Relaxed structures: P42/mnm MnO2(100) on I4/mmm SnF4(001)

4 cells of MnO2(100) on 3 of SnF4(001), with [001] along [110]; the film is strained by +0.4% and −1.6% in the plane and +0.2% along its normal. The learned potential PET-MAD placed the film on the substrate, for up to three pairs of terminations. DFT then relaxed up to 6 Å on each side of the interface, with the rest of the substrate held and the rest of the film rigid, and the same atoms of each slab alone.

The strained slab of P42/mnm MnO2(100) alone (40 Mn and 80 O atoms), relaxed in r2SCAN+rVV10:
120
Lattice="4.0647 4.0647 0 -8.1294 4.0647 0 0 0 35.84" pbc="T T F"
O -0.481 2.561 7.126
O -5.562 3.578 7.126
O 1.551 4.593 7.126
O -3.53 5.61 7.126
Mn -1.929 1.976 8.053
Mn 0.104 4.009 8.053
Mn -4.977 5.025 8.053
Mn -2.945 7.057 8.053
O -1.64 3.72 8.802
O -6.721 4.736 8.802
O 0.392 5.752 8.802
O -4.689 6.769 8.802
O -1.089 1.137 9.397
O 0.943 3.169 9.397
O -4.137 4.185 9.397
O -2.105 6.218 9.397
Mn 0.574 1.506 10.213
Mn -4.507 2.522 10.212
Mn 2.606 3.538 10.213
Mn -2.474 4.555 10.212
O -2.892 2.939 11.057
O -0.859 4.972 11.057
O -5.94 5.988 11.057
O -3.908 8.02 11.057
O -0.357 2.437 11.579
O -5.438 3.453 11.579
O 1.676 4.47 11.579
O -3.405 5.486 11.579
Mn -1.964 2.014 12.431
Mn 0.069 4.047 12.431
Mn -5.012 5.063 12.431
Mn -2.98 7.095 12.431
O -1.515 3.59 13.33
O -6.596 4.606 13.33
O 0.517 5.622 13.33
O -4.563 6.639 13.33
O -1.007 1.051 13.728
O 1.025 3.083 13.728
O -4.056 4.1 13.728
O -2.023 6.132 13.728
Mn 0.577 1.508 14.626
Mn -4.504 2.524 14.626
Mn 2.609 3.54 14.626
Mn -2.472 4.556 14.626
O -2.921 2.983 15.527
O -0.889 5.015 15.527
O -5.97 6.031 15.527
O -3.938 8.064 15.527
O -0.381 2.475 15.921
O -5.462 3.491 15.921
O 1.651 4.508 15.921
O -3.43 5.524 15.921
Mn -1.964 2.014 16.822
Mn 0.069 4.047 16.822
Mn -5.012 5.063 16.822
Mn -2.98 7.095 16.822
O -1.515 3.59 17.721
O -6.596 4.606 17.721
O 0.517 5.622 17.721
O -4.563 6.639 17.721
O -1.007 1.051 18.119
O 1.025 3.083 18.119
O -4.056 4.1 18.119
O -2.023 6.132 18.119
Mn 0.577 1.508 19.017
Mn -4.504 2.524 19.017
Mn 2.609 3.54 19.017
Mn -2.472 4.556 19.017
O -2.921 2.983 19.918
O -0.889 5.015 19.918
O -5.97 6.031 19.918
O -3.938 8.064 19.918
O -0.381 2.475 20.312
O -5.462 3.491 20.312
O 1.651 4.508 20.312
O -3.43 5.524 20.312
Mn -1.964 2.014 21.213
Mn 0.069 4.047 21.213
Mn -5.012 5.063 21.213
Mn -2.98 7.095 21.213
O -1.515 3.59 22.112
O -6.596 4.606 22.112
O 0.517 5.622 22.112
O -4.563 6.639 22.112
O -1.007 1.051 22.51
O 1.025 3.083 22.51
O -4.056 4.1 22.51
O -2.023 6.132 22.51
Mn 0.577 1.508 23.408
Mn -4.504 2.524 23.408
Mn 2.609 3.54 23.408
Mn -2.472 4.556 23.408
O -2.898 2.949 24.271
O -0.866 4.981 24.271
O -5.947 5.997 24.271
O -3.914 8.03 24.271
O -0.354 2.438 24.774
O -5.434 3.454 24.774
O 1.679 4.471 24.774
O -3.402 5.487 24.774
Mn -1.972 2.022 25.628
Mn 0.06 4.054 25.628
Mn -5.021 5.07 25.628
Mn -2.988 7.103 25.628
O -1.603 3.685 26.439
O -6.684 4.701 26.439
O 0.43 5.717 26.439
O -4.651 6.733 26.439
O -1.145 1.198 27.076
O 0.887 3.231 27.076
O -4.194 4.247 27.076
O -2.161 6.279 27.076
Mn 0.625 1.456 27.853
Mn -4.456 2.473 27.853
Mn 2.657 3.489 27.853
Mn -2.424 4.505 27.853
O -0.021 0.07 28.825
O 2.012 2.103 28.825
O -3.069 3.119 28.825
O -1.037 5.151 28.825
